Relaxed structures from a DFT study of these cases:
- phenol adsorbed on amorphous SiO2 with 4.1 OH per nm²
- the reaction OH* + phenol → OPh* + H2O on amorphous SiO2 with 4.1 OH per nm²
- the reaction phenol → OPh* + H* (by O-H scission, opening one of the surface's Si-O bonds) on amorphous SiO2 with 4.1 OH per nm²

They can include metastable forms and reference structures, such as a clean host or a free molecule. Learned potentials proposed many of the starting structures, and made any amorphous part.

A slab (C6H18O61Si29), relaxed in r2SCAN+rVV10 with the first 34 atoms held:
114
Lattice="12.0481 0 0 -0.1842 12.0409 0 0 0 30" pbc="T T F"
H 6.495 8.504 6
H 1.397 2.37 6.221
H 5.891 4.253 6.189
H 11.44 11.547 6.236
O 0.269 11.59 6.618
O 0.771 2.226 6.933
O 8.161 3.645 7.092
H 10.634 4.226 7.212
Si 6.606 3.958 7.436
Si 6.571 8.685 7.449
Si 0.771 0.764 7.654
O 7.192 10.182 7.744
H 2.94 4.14 7.884
Si 9.444 3.98 8.027
O 5.941 2.668 8.148
O 7.549 7.546 8.092
O 5.076 8.57 8.086
O 2.237 0.405 8.21
O 6.488 5.182 8.481
O 9.145 0.083 8.704
O 11.695 0.874 8.784
O 9.067 5.368 8.81
O 3.884 10.753 8.875
O 9.703 2.679 8.951
Si 7.654 6.183 8.968
Si 7.948 10.878 9
Si 3.326 0.06 9.346
Si 10.2 1.178 9.301
Si 4.285 9.267 9.312
O 8.806 9.659 9.647
O 2.968 8.441 9.835
O 6.863 11.426 10.101
O 5.329 9.28 10.562
O 2.308 11.819 10.685
Si 3.018 4.299 9.328
O 3.011 5.894 9.466
O 4.471 1.164 9.662
Si 5.365 2.516 9.671
O 4.386 3.749 9.988
O 1.805 3.589 10.136
O 7.316 6.418 10.535
Si 2.84 7.023 10.578
O 6.526 2.616 10.818
O 10.355 1.103 10.903
Si 9.189 9.469 11.217
O 1.395 6.791 11.28
O 11.725 3.3 11.529
O 10.67 10.002 11.508
O 4.124 7.035 11.586
Si 1.296 3.323 11.652
O 8.993 7.957 11.712
Si 7.106 11.494 11.704
O 9.041 3.185 11.78
Si 10.458 2.381 11.901
Si 4.955 8.404 11.912
O 7.978 0.86 12.036
Si 7.612 2.431 12.013
Si 7.647 7.079 11.966
Si 2.003 0.286 12.133
O 8.17 10.358 12.108
O 1.927 1.915 12.187
O 0.331 11.78 12.372
O 6.401 7.999 12.49
O 1.696 4.58 12.619
O 5.864 11.344 12.73
Si 1.179 6.123 12.755
O 3.97 9.275 12.848
Si 11.424 10.574 12.815
O 7.927 6.045 13.168
O 2.759 11.641 13.272
O 10.754 1.848 13.394
O 11.725 6.12 13.381
O 0.213 9.317 13.376
O 7.137 2.747 13.529
O 1.965 7.201 13.697
O 10.377 11.239 13.892
Si 3.365 10.288 13.956
H 4.384 2.219 14.077
H 5.342 4.486 14.367
Si 1.165 8.455 14.373
H 7.997 10.359 14.424
Si 5.958 11.278 14.381
Si 10.321 0.721 14.453
C 3.843 2.972 14.636
Si 8.241 6.471 14.724
O 9.701 7.209 14.724
O 8.782 0.962 14.831
C 4.38 4.242 14.802
O 7.135 10.249 14.844
Si 7.405 1.86 14.893
Si 11.186 6.594 14.865
O 2.275 9.511 14.88
O 4.568 10.697 14.937
O 6.268 0.717 14.975
H 2.186 1.656 15.056
H 7.02 8.342 15.125
C 2.607 2.648 15.182
O 7.099 7.403 15.353
O 0.153 7.753 15.432
C 3.678 5.192 15.533
O 8.356 5.124 15.627
O 11.299 0.989 15.741
H 4.098 6.18 15.679
C 1.902 3.619 15.878
H 9.275 4.985 15.933
O 11.034 5.353 15.885
H 0.308 2.507 16.094
H 7.566 3.715 16.082
H 11.699 4.643 16.059
C 2.434 4.888 16.073
O 7.342 2.768 16.197
O 0.647 3.372 16.39
H 11.087 0.544 16.565
H 1.878 5.62 16.648

A slab (C6H18O61Si29), relaxed in r2SCAN+rVV10 with the first 34 atoms held:
114
Lattice="12.0481 0 0 -0.1842 12.0409 0 0 0 30" pbc="T T F"
H 6.495 8.504 6
H 1.397 2.37 6.221
H 5.891 4.253 6.189
H 11.44 11.547 6.236
O 0.269 11.59 6.618
O 0.771 2.226 6.933
O 8.161 3.645 7.092
H 10.634 4.226 7.212
Si 6.606 3.958 7.436
Si 6.571 8.685 7.449
Si 0.771 0.764 7.654
O 7.192 10.182 7.744
H 2.94 4.14 7.884
Si 9.444 3.98 8.027
O 5.941 2.668 8.148
O 7.549 7.546 8.092
O 5.076 8.57 8.086
O 2.237 0.405 8.21
O 6.488 5.182 8.481
O 9.145 0.083 8.704
O 11.695 0.874 8.784
O 9.067 5.368 8.81
O 3.884 10.753 8.875
O 9.703 2.679 8.951
Si 7.654 6.183 8.968
Si 7.948 10.878 9
Si 3.326 0.06 9.346
Si 10.2 1.178 9.301
Si 4.285 9.267 9.312
O 8.806 9.659 9.647
O 2.968 8.441 9.835
O 6.863 11.426 10.101
O 5.329 9.28 10.562
O 2.308 11.819 10.685
Si 3.008 4.29 9.333
O 2.994 5.885 9.473
O 4.472 1.165 9.662
Si 5.365 2.517 9.671
O 4.383 3.749 9.986
O 1.806 3.572 10.155
O 7.32 6.417 10.536
Si 2.847 7.023 10.579
O 6.526 2.629 10.816
O 10.36 1.098 10.9
Si 9.197 9.466 11.212
O 1.407 6.809 11.295
O 10.691 9.978 11.479
O 11.735 3.28 11.571
O 4.135 7.032 11.578
Si 1.306 3.311 11.679
O 8.999 7.956 11.713
Si 7.113 11.493 11.705
O 9.048 3.184 11.778
Si 10.456 2.365 11.91
Si 4.963 8.402 11.912
O 7.983 0.863 12.01
Si 7.616 2.433 12.006
Si 7.654 7.077 11.966
Si 2.012 0.283 12.14
O 8.187 10.364 12.105
O 1.949 1.913 12.229
O 0.333 11.78 12.359
O 6.411 8.001 12.489
O 1.712 4.581 12.628
O 5.877 11.349 12.74
Si 1.184 6.12 12.753
Si 11.459 10.54 12.78
O 3.981 9.263 12.859
O 7.933 6.045 13.17
O 11.718 6.148 13.345
O 0.282 9.293 13.31
O 2.755 11.617 13.27
O 10.714 1.795 13.395
O 7.156 2.728 13.531
O 1.981 7.154 13.739
O 10.405 11.162 13.874
Si 3.367 10.277 13.961
Si 10.293 0.633 14.42
Si 1.183 8.442 14.365
Si 5.948 11.287 14.393
H 7.98 10.358 14.468
Si 8.239 6.468 14.727
O 9.691 7.223 14.727
O 8.74 0.821 14.767
Si 11.178 6.612 14.833
Si 7.43 1.816 14.872
O 2.284 9.495 14.89
O 7.108 10.242 14.864
O 4.559 10.702 14.947
O 6.242 0.729 14.995
H 6.996 8.321 15.137
O 0.626 3.28 15.361
O 7.093 7.385 15.369
O 0.132 7.779 15.407
H 0.189 2.416 15.485
O 8.387 5.126 15.636
O 11.252 0.929 15.713
H 11.71 4.575 15.696
O 11.093 5.338 15.826
H 2.078 5.379 15.805
C 1.895 3.243 15.896
H 9.317 4.989 15.911
H 7.7 3.679 16.03
H 1.969 1.102 16.065
C 2.56 4.448 16.078
C 2.496 2.036 16.233
O 7.529 2.723 16.176
H 11.067 0.505 16.554
C 3.836 4.442 16.624
C 3.771 2.046 16.784
H 4.358 5.381 16.767
H 4.245 1.108 17.045
C 4.442 3.245 16.989
H 5.436 3.242 17.413

A slab (C6H18O61Si29), relaxed in r2SCAN+rVV10 with the first 34 atoms held:
114
Lattice="12.0481 0 0 -0.1842 12.0409 0 0 0 30" pbc="T T F"
H 6.495 8.504 6
H 1.397 2.37 6.221
H 5.891 4.253 6.189
H 11.44 11.547 6.236
O 0.269 11.59 6.618
O 0.771 2.226 6.933
O 8.161 3.645 7.092
H 10.634 4.226 7.212
Si 6.606 3.958 7.436
Si 6.571 8.685 7.449
Si 0.771 0.764 7.654
O 7.192 10.182 7.744
H 2.94 4.14 7.884
Si 9.444 3.98 8.027
O 5.941 2.668 8.148
O 7.549 7.546 8.092
O 5.076 8.57 8.086
O 2.237 0.405 8.21
O 6.488 5.182 8.481
O 9.145 0.083 8.704
O 11.695 0.874 8.784
O 9.067 5.368 8.81
O 3.884 10.753 8.875
O 9.703 2.679 8.951
Si 7.654 6.183 8.968
Si 7.948 10.878 9
Si 3.326 0.06 9.346
Si 10.2 1.178 9.301
Si 4.285 9.267 9.312
O 8.806 9.659 9.647
O 2.968 8.441 9.835
O 6.863 11.426 10.101
O 5.329 9.28 10.562
O 2.308 11.819 10.685
Si 3.016 4.291 9.329
O 3.014 5.887 9.457
O 4.472 1.164 9.661
Si 5.366 2.515 9.668
O 4.386 3.747 9.991
O 1.809 3.576 10.144
O 7.318 6.414 10.537
Si 2.846 7.018 10.567
O 6.532 2.621 10.806
O 10.348 1.091 10.902
Si 9.194 9.471 11.216
O 1.397 6.784 11.259
O 11.732 3.268 11.545
O 10.681 9.986 11.51
O 4.128 7.028 11.576
Si 1.3 3.307 11.662
O 8.993 7.958 11.713
Si 7.107 11.493 11.704
O 9.046 3.18 11.773
Si 10.455 2.359 11.915
Si 4.954 8.4 11.908
O 7.964 0.863 12.043
Si 7.613 2.437 12.003
Si 7.647 7.082 11.965
Si 2.009 0.278 12.142
O 8.176 10.361 12.103
O 1.948 1.911 12.221
O 0.336 11.773 12.375
O 6.399 7.996 12.49
O 1.696 4.576 12.617
Si 1.18 6.121 12.731
O 5.861 11.333 12.724
O 3.97 9.263 12.849
Si 11.422 10.57 12.821
O 7.924 6.058 13.18
O 11.723 6.136 13.347
O 2.766 11.626 13.274
O 10.722 1.824 13.406
O 0.215 9.316 13.396
O 7.126 2.776 13.51
O 1.969 7.192 13.679
O 10.359 11.228 13.877
Si 3.375 10.278 13.959
H 5.426 4.585 14.144
H 3.913 2.632 14.316
Si 1.181 8.447 14.37
Si 5.954 11.3 14.375
Si 10.298 0.693 14.48
H 8.032 10.469 14.507
Si 8.26 6.504 14.723
O 9.733 7.203 14.713
O 8.749 0.977 14.825
C 4.567 4.622 14.804
Si 11.212 6.588 14.842
O 6.223 0.755 14.941
Si 7.381 1.88 14.871
C 3.716 3.527 14.896
O 2.295 9.49 14.888
O 7.149 10.302 14.859
O 4.581 10.684 14.938
H 7.107 8.429 15.113
O 7.16 7.488 15.35
O 0.189 7.723 15.44
H 4.981 6.61 15.502
C 4.316 5.759 15.562
C 2.605 3.562 15.731
O 8.343 5.17 15.653
O 11.234 0.773 15.797
H 1.934 2.715 15.814
O 11.1 5.315 15.84
H 9.249 4.99 15.96
H 7.516 3.743 16.055
O 7.316 2.794 16.175
H 11.884 5.021 16.352
C 3.213 5.805 16.407
H 11.042 1.447 16.451
C 2.369 4.707 16.478
H 3.007 6.695 16.994
O 1.243 4.72 17.294
H 1.307 5.478 17.885

A slab (C6H18O61Si29), relaxed in r2SCAN+rVV10 with the first 34 atoms held:
114
Lattice="12.0481 0 0 -0.1842 12.0409 0 0 0 30" pbc="T T F"
H 6.495 8.504 6
H 1.397 2.37 6.221
H 5.891 4.253 6.189
H 11.44 11.547 6.236
O 0.269 11.59 6.618
O 0.771 2.226 6.933
O 8.161 3.645 7.092
H 10.634 4.226 7.212
Si 6.606 3.958 7.436
Si 6.571 8.685 7.449
Si 0.771 0.764 7.654
O 7.192 10.182 7.744
H 2.94 4.14 7.884
Si 9.444 3.98 8.027
O 5.941 2.668 8.148
O 7.549 7.546 8.092
O 5.076 8.57 8.086
O 2.237 0.405 8.21
O 6.488 5.182 8.481
O 9.145 0.083 8.704
O 11.695 0.874 8.784
O 9.067 5.368 8.81
O 3.884 10.753 8.875
O 9.703 2.679 8.951
Si 7.654 6.183 8.968
Si 7.948 10.878 9
Si 3.326 0.06 9.346
Si 10.2 1.178 9.301
Si 4.285 9.267 9.312
O 8.806 9.659 9.647
O 2.968 8.441 9.835
O 6.863 11.426 10.101
O 5.329 9.28 10.562
O 2.308 11.819 10.685
Si 3.014 4.295 9.329
O 3.015 5.891 9.457
O 4.472 1.164 9.661
Si 5.365 2.515 9.671
O 4.383 3.747 9.989
O 1.805 3.591 10.148
O 7.318 6.42 10.535
Si 2.846 7.019 10.569
O 6.522 2.623 10.819
O 10.345 1.093 10.903
Si 9.198 9.476 11.214
O 1.397 6.794 11.261
O 11.723 3.276 11.536
O 10.681 10.003 11.497
O 4.128 7.027 11.577
Si 1.291 3.316 11.663
O 8.997 7.963 11.718
Si 7.105 11.488 11.705
O 9.037 3.18 11.778
Si 10.449 2.365 11.911
Si 4.951 8.402 11.91
O 7.96 0.86 12.041
Si 7.606 2.432 12.016
Si 7.651 7.086 11.961
Si 2.013 0.287 12.141
O 8.179 10.361 12.104
O 1.944 1.92 12.207
O 0.339 11.784 12.377
O 6.397 7.99 12.494
O 1.669 4.586 12.625
Si 1.167 6.134 12.732
O 5.865 11.313 12.727
O 3.959 9.263 12.843
Si 11.428 10.576 12.811
O 7.938 6.045 13.162
O 11.699 6.169 13.329
O 2.776 11.638 13.269
O 10.726 1.835 13.402
O 0.219 9.313 13.361
O 7.134 2.753 13.533
O 1.956 7.193 13.69
O 10.371 11.224 13.884
Si 3.367 10.28 13.956
H 4.368 2.653 14.057
H 5.314 4.917 14.287
Si 1.172 8.459 14.365
Si 5.956 11.261 14.379
Si 10.317 0.704 14.471
H 8.02 10.409 14.5
C 3.882 3.369 14.71
Si 8.246 6.447 14.717
O 8.759 0.929 14.816
C 4.42 4.644 14.84
Si 11.198 6.611 14.83
O 9.695 7.19 14.766
Si 7.395 1.839 14.884
O 2.267 9.52 14.878
O 7.138 10.237 14.852
O 4.577 10.664 14.938
O 6.243 0.71 14.951
H 7.053 8.338 15.129
H 2.326 2.007 15.311
O 7.077 7.384 15.325
C 2.735 3.005 15.405
O 0.146 7.765 15.42
O 8.338 5.106 15.627
H 5.205 6.897 15.551
O 11.281 0.96 15.747
C 3.808 5.575 15.68
O 11.124 5.307 15.804
H 11.912 4.753 15.877
H 9.245 4.902 15.913
O 4.285 6.83 15.858
H 7.512 3.684 16.092
O 7.326 2.733 16.2
C 2.128 3.94 16.239
C 2.647 5.222 16.374
H 11.208 0.389 16.513
H 1.272 3.64 16.841
H 2.198 5.95 17.04

A slab (C6H18O61Si29), relaxed in r2SCAN+rVV10 with the first 34 atoms held:
114
Lattice="12.0481 0 0 -0.1842 12.0409 0 0 0 30" pbc="T T F"
H 6.495 8.504 6
H 1.397 2.37 6.221
H 5.891 4.253 6.189
H 11.44 11.547 6.236
O 0.269 11.59 6.618
O 0.771 2.226 6.933
O 8.161 3.645 7.092
H 10.634 4.226 7.212
Si 6.606 3.958 7.436
Si 6.571 8.685 7.449
Si 0.771 0.764 7.654
O 7.192 10.182 7.744
H 2.94 4.14 7.884
Si 9.444 3.98 8.027
O 5.941 2.668 8.148
O 7.549 7.546 8.092
O 5.076 8.57 8.086
O 2.237 0.405 8.21
O 6.488 5.182 8.481
O 9.145 0.083 8.704
O 11.695 0.874 8.784
O 9.067 5.368 8.81
O 3.884 10.753 8.875
O 9.703 2.679 8.951
Si 7.654 6.183 8.968
Si 7.948 10.878 9
Si 3.326 0.06 9.346
Si 10.2 1.178 9.301
Si 4.285 9.267 9.312
O 8.806 9.659 9.647
O 2.968 8.441 9.835
O 6.863 11.426 10.101
O 5.329 9.28 10.562
O 2.308 11.819 10.685
Si 3.017 4.296 9.329
O 3.033 5.894 9.444
O 4.474 1.162 9.66
Si 5.365 2.514 9.668
O 4.383 3.744 9.99
O 1.807 3.605 10.159
O 7.324 6.421 10.535
Si 2.858 7.015 10.562
O 6.529 2.626 10.807
O 10.349 1.097 10.903
Si 9.2 9.476 11.215
O 1.412 6.767 11.254
O 10.683 10.006 11.501
O 11.738 3.268 11.559
O 4.14 7.025 11.571
Si 1.307 3.313 11.676
O 9.005 7.963 11.717
Si 7.109 11.493 11.702
O 9.045 3.185 11.768
Si 10.453 2.365 11.917
Si 4.965 8.396 11.91
O 7.96 0.866 12.037
Si 7.613 2.441 12.002
Si 7.662 7.081 11.965
Si 2.014 0.285 12.143
O 8.18 10.364 12.104
O 1.967 1.918 12.213
O 0.332 11.8 12.38
O 6.412 7.993 12.491
O 1.697 4.574 12.648
Si 1.185 6.123 12.732
O 5.863 11.321 12.72
Si 11.425 10.588 12.814
O 3.984 9.244 12.866
O 7.945 6.04 13.162
O 2.773 11.603 13.249
O 11.718 6.156 13.324
O 10.699 1.837 13.414
O 0.225 9.333 13.372
O 7.131 2.772 13.514
O 1.966 7.201 13.676
O 10.358 11.225 13.884
Si 3.369 10.269 13.959
Si 1.171 8.456 14.36
Si 5.948 11.282 14.368
Si 10.289 0.7 14.477
H 8.008 10.418 14.471
H 4.821 3.6 14.554
Si 8.254 6.431 14.724
O 8.721 0.925 14.803
Si 11.21 6.589 14.826
O 9.713 7.165 14.752
O 6.185 0.757 14.914
Si 7.379 1.859 14.865
O 2.284 9.495 14.889
O 7.137 10.291 14.866
O 4.57 10.69 14.939
H 4.154 1.453 15.131
H 7.03 8.294 15.142
C 4.029 3.91 15.228
H 4.578 5.98 15.167
O 7.115 7.357 15.37
O 0.157 7.748 15.414
O 3.271 1.634 15.482
O 8.373 5.072 15.61
C 3.886 5.248 15.571
O 11.225 0.945 15.772
C 3.155 2.959 15.754
O 11.139 5.286 15.798
H 9.284 4.883 15.895
H 11.952 4.792 15.977
H 7.528 3.692 16.083
O 7.281 2.751 16.179
H 11.28 0.271 16.449
C 2.874 5.651 16.435
C 2.119 3.357 16.599
H 2.782 6.691 16.724
C 1.996 4.699 16.945
H 1.456 2.602 17.004
H 1.234 4.998 17.66

A slab (H12O60Si29), relaxed in r2SCAN+rVV10 with the first 34 atoms held:
101
Lattice="12.0481 0 0 -0.1842 12.0409 0 0 0 30" pbc="T T F"
H 6.495 8.504 6
H 1.397 2.37 6.221
H 5.891 4.253 6.189
H 11.44 11.547 6.235
O 0.269 11.591 6.618
O 0.771 2.226 6.933
O 8.161 3.645 7.092
H 10.633 4.226 7.212
Si 6.606 3.958 7.436
Si 6.571 8.685 7.449
Si 0.771 0.764 7.654
O 7.192 10.182 7.744
H 2.94 4.14 7.884
Si 9.444 3.98 8.027
O 5.941 2.668 8.148
O 7.549 7.546 8.092
O 5.076 8.57 8.086
O 2.237 0.405 8.21
O 6.488 5.182 8.481
O 9.145 0.083 8.704
O 11.695 0.874 8.784
O 9.067 5.368 8.81
O 3.884 10.753 8.875
O 9.703 2.679 8.951
Si 7.654 6.183 8.968
Si 7.948 10.878 9.001
Si 3.326 0.06 9.346
Si 10.2 1.178 9.301
Si 4.285 9.267 9.312
O 8.806 9.659 9.647
O 2.968 8.441 9.835
O 6.863 11.426 10.101
O 5.329 9.28 10.562
O 2.308 11.819 10.685
Si 3.014 4.294 9.331
O 3.013 5.891 9.457
O 4.472 1.164 9.66
Si 5.367 2.515 9.669
O 4.383 3.746 9.988
O 1.806 3.597 10.161
O 7.32 6.419 10.536
Si 2.853 7.019 10.57
O 6.532 2.624 10.806
O 10.348 1.09 10.902
Si 9.199 9.472 11.214
O 1.409 6.784 11.277
O 10.688 9.989 11.494
O 11.73 3.265 11.561
O 4.136 7.027 11.575
Si 1.297 3.307 11.674
O 9 7.959 11.715
Si 7.107 11.489 11.705
O 9.045 3.174 11.786
Si 10.452 2.35 11.924
Si 4.96 8.402 11.91
O 7.959 0.862 12.042
Si 7.607 2.436 12.011
Si 7.653 7.084 11.965
Si 2.015 0.281 12.143
O 8.185 10.364 12.103
O 1.954 1.915 12.221
O 0.339 11.781 12.37
O 6.407 8.001 12.49
O 1.684 4.571 12.653
Si 1.177 6.122 12.743
O 5.865 11.314 12.725
O 3.963 9.255 12.846
Si 11.432 10.57 12.805
O 7.934 6.051 13.169
O 11.71 6.15 13.344
O 2.769 11.622 13.269
O 10.723 1.807 13.412
O 0.235 9.31 13.356
O 7.119 2.766 13.518
O 1.964 7.168 13.718
O 10.371 11.216 13.868
Si 3.372 10.275 13.957
Si 1.176 8.455 14.366
Si 5.953 11.277 14.377
Si 10.288 0.675 14.481
H 8.015 10.405 14.485
Si 8.23 6.463 14.727
O 8.737 0.952 14.817
Si 11.193 6.616 14.832
O 9.698 7.184 14.751
O 6.217 0.731 14.942
Si 7.369 1.858 14.87
O 2.286 9.496 14.884
O 7.138 10.269 14.861
O 4.577 10.669 14.938
H 7.026 8.343 15.14
O 7.106 7.404 15.367
O 0.152 7.76 15.422
O 8.342 5.111 15.628
O 11.199 0.788 15.813
O 11.116 5.329 15.837
H 9.245 4.938 15.94
H 7.522 3.707 16.063
H 11.913 4.842 16.054
O 7.305 2.761 16.182
H 10.807 1.179 16.595

A slab (C6H16O60Si29), relaxed in r2SCAN+rVV10 with the first 34 atoms held:
111
Lattice="12.0481 0 0 -0.1842 12.0409 0 0 0 30" pbc="T T F"
H 6.495 8.504 6
H 1.397 2.37 6.221
H 5.891 4.253 6.189
H 11.44 11.547 6.236
O 0.269 11.59 6.618
O 0.771 2.226 6.933
O 8.161 3.645 7.092
H 10.634 4.226 7.212
Si 6.606 3.958 7.436
Si 6.571 8.685 7.449
Si 0.771 0.764 7.654
O 7.192 10.182 7.744
H 2.94 4.14 7.884
Si 9.444 3.98 8.027
O 5.941 2.668 8.148
O 7.549 7.546 8.092
O 5.076 8.57 8.086
O 2.237 0.405 8.21
O 6.488 5.182 8.481
O 9.145 0.083 8.704
O 11.695 0.874 8.784
O 9.067 5.368 8.81
O 3.884 10.753 8.875
O 9.703 2.679 8.951
Si 7.654 6.183 8.968
Si 7.948 10.878 9
Si 3.326 0.06 9.346
Si 10.2 1.178 9.301
Si 4.285 9.267 9.312
O 8.806 9.659 9.647
O 2.968 8.441 9.835
O 6.863 11.426 10.101
O 5.329 9.28 10.562
O 2.308 11.819 10.685
Si 3.022 4.299 9.327
O 3.045 5.897 9.442
O 4.472 1.163 9.66
Si 5.368 2.512 9.668
O 4.383 3.741 9.992
O 1.805 3.622 10.158
O 7.31 6.427 10.53
Si 2.861 7.015 10.56
O 6.533 2.626 10.801
O 10.342 1.098 10.905
O 1.408 6.761 11.243
Si 9.202 9.479 11.213
O 11.723 3.285 11.537
O 10.685 10.007 11.497
O 4.134 7.028 11.578
Si 1.29 3.319 11.665
O 9.009 7.959 11.708
Si 7.102 11.475 11.716
O 9.035 3.174 11.789
Si 10.451 2.365 11.918
Si 7.659 7.095 11.948
Si 4.957 8.404 11.914
Si 7.597 2.434 12.015
Si 2.005 0.289 12.136
O 7.933 0.859 12.061
O 8.179 10.352 12.092
O 1.946 1.925 12.209
O 0.331 11.793 12.362
O 6.404 7.984 12.501
O 1.678 4.575 12.659
Si 1.174 6.131 12.72
O 5.869 11.266 12.744
Si 11.406 10.602 12.815
O 3.96 9.254 12.853
O 7.967 6.025 13.125
O 11.707 6.147 13.328
O 2.762 11.633 13.26
O 10.746 1.85 13.41
O 0.192 9.333 13.381
O 7.092 2.797 13.511
O 1.944 7.206 13.672
O 10.358 11.265 13.871
Si 3.365 10.288 13.951
Si 1.162 8.474 14.355
Si 5.961 11.267 14.402
Si 10.28 0.726 14.476
H 5.863 5.16 14.474
Si 8.305 6.367 14.675
O 8.746 1.059 14.824
Si 11.219 6.601 14.826
O 9.712 7.165 14.772
O 6.212 0.739 14.917
Si 7.341 1.884 14.868
H 7.209 9.449 14.899
O 2.265 9.52 14.874
O 4.553 10.691 14.941
O 7.2 10.412 14.973
H 3.626 4.509 15.233
C 5.326 5.799 15.167
O 7.173 7.365 15.298
O 0.16 7.751 15.421
O 8.435 5.01 15.554
C 4.055 5.435 15.596
C 5.891 6.978 15.646
H 11.828 4.61 15.748
O 11.233 0.959 15.77
O 11.159 5.296 15.811
H 9.343 4.842 15.863
H 7.485 3.69 16.112
O 7.165 2.775 16.183
H 11.096 0.404 16.538
C 3.349 6.247 16.474
C 5.187 7.808 16.508
H 2.36 5.96 16.813
C 3.913 7.438 16.916
H 5.647 8.725 16.855
H 3.364 8.084 17.589

A slab (C6H18O61Si29), relaxed in r2SCAN+rVV10 with the first 34 atoms held:
114
Lattice="12.0481 0 0 -0.1842 12.0409 0 0 0 30" pbc="T T F"
H 6.495 8.504 6
H 1.397 2.37 6.221
H 5.891 4.253 6.189
H 11.44 11.547 6.236
O 0.269 11.59 6.618
O 0.771 2.226 6.933
O 8.161 3.645 7.092
H 10.634 4.226 7.212
Si 6.606 3.958 7.436
Si 6.571 8.685 7.449
Si 0.771 0.764 7.654
O 7.192 10.182 7.744
H 2.94 4.14 7.884
Si 9.444 3.98 8.027
O 5.941 2.668 8.148
O 7.549 7.546 8.092
O 5.076 8.57 8.086
O 2.237 0.405 8.21
O 6.488 5.182 8.481
O 9.145 0.083 8.704
O 11.695 0.874 8.784
O 9.067 5.368 8.81
O 3.884 10.753 8.875
O 9.703 2.679 8.951
Si 7.654 6.183 8.968
Si 7.948 10.878 9
Si 3.326 0.06 9.346
Si 10.2 1.178 9.301
Si 4.285 9.267 9.312
O 8.806 9.659 9.647
O 2.968 8.441 9.835
O 6.863 11.426 10.101
O 5.329 9.28 10.562
O 2.308 11.819 10.685
Si 3.023 4.303 9.328
O 3.02 5.898 9.467
O 4.47 1.164 9.66
Si 5.363 2.513 9.668
O 4.393 3.752 9.988
O 1.814 3.598 10.14
O 7.31 6.421 10.531
Si 2.839 7.024 10.581
O 6.523 2.598 10.816
O 10.347 1.103 10.902
Si 9.192 9.466 11.217
O 1.391 6.789 11.278
O 11.723 3.308 11.498
O 10.664 10.012 11.522
O 4.119 7.038 11.592
O 9.034 3.186 11.747
Si 1.291 3.331 11.651
O 8.996 7.951 11.71
Si 7.107 11.484 11.703
Si 10.459 2.391 11.89
Si 4.957 8.405 11.915
Si 7.62 2.423 11.998
Si 7.65 7.075 11.962
Si 1.995 0.292 12.132
O 7.972 0.848 12.07
O 8.159 10.341 12.105
O 1.926 1.923 12.187
O 0.322 11.795 12.375
O 6.402 7.988 12.495
O 1.683 4.587 12.626
O 5.859 11.319 12.719
Si 1.168 6.133 12.758
Si 11.39 10.613 12.837
O 3.98 9.276 12.859
O 7.933 6.018 13.144
O 2.76 11.645 13.264
O 10.743 1.893 13.384
O 11.717 6.132 13.391
O 0.175 9.358 13.417
O 7.156 2.754 13.521
O 1.943 7.23 13.69
O 10.319 11.298 13.872
Si 3.363 10.297 13.956
H 4.483 2.15 14.155
H 5.355 4.472 14.33
Si 1.146 8.484 14.38
H 7.997 10.271 14.416
Si 5.975 11.232 14.364
Si 10.407 0.777 14.504
C 3.92 2.905 14.691
Si 8.259 6.384 14.71
O 9.687 7.177 14.729
C 4.412 4.205 14.794
O 7.128 10.184 14.828
O 6.352 0.674 14.943
Si 7.443 1.852 14.863
Si 11.189 6.608 14.878
O 2.276 9.522 14.88
O 4.568 10.715 14.937
O 8.887 1.145 14.966
H 2.298 1.558 15.151
C 2.691 2.564 15.237
H 6.991 8.195 15.185
O 7.09 7.254 15.389
O 0.151 7.763 15.444
C 3.661 5.165 15.466
O 8.548 5.039 15.558
H 4.039 6.176 15.561
O 11.457 0.838 15.708
H 7.912 4.335 15.802
C 1.929 3.542 15.864
O 11.175 5.363 15.931
H 11.879 1.683 15.963
C 2.42 4.841 15.999
H 10.258 5.027 16.03
O 7.209 2.842 16.142
O 0.693 3.201 16.338
H 6.281 2.996 16.359
H 0.141 4.012 16.357
H 1.831 5.586 16.523
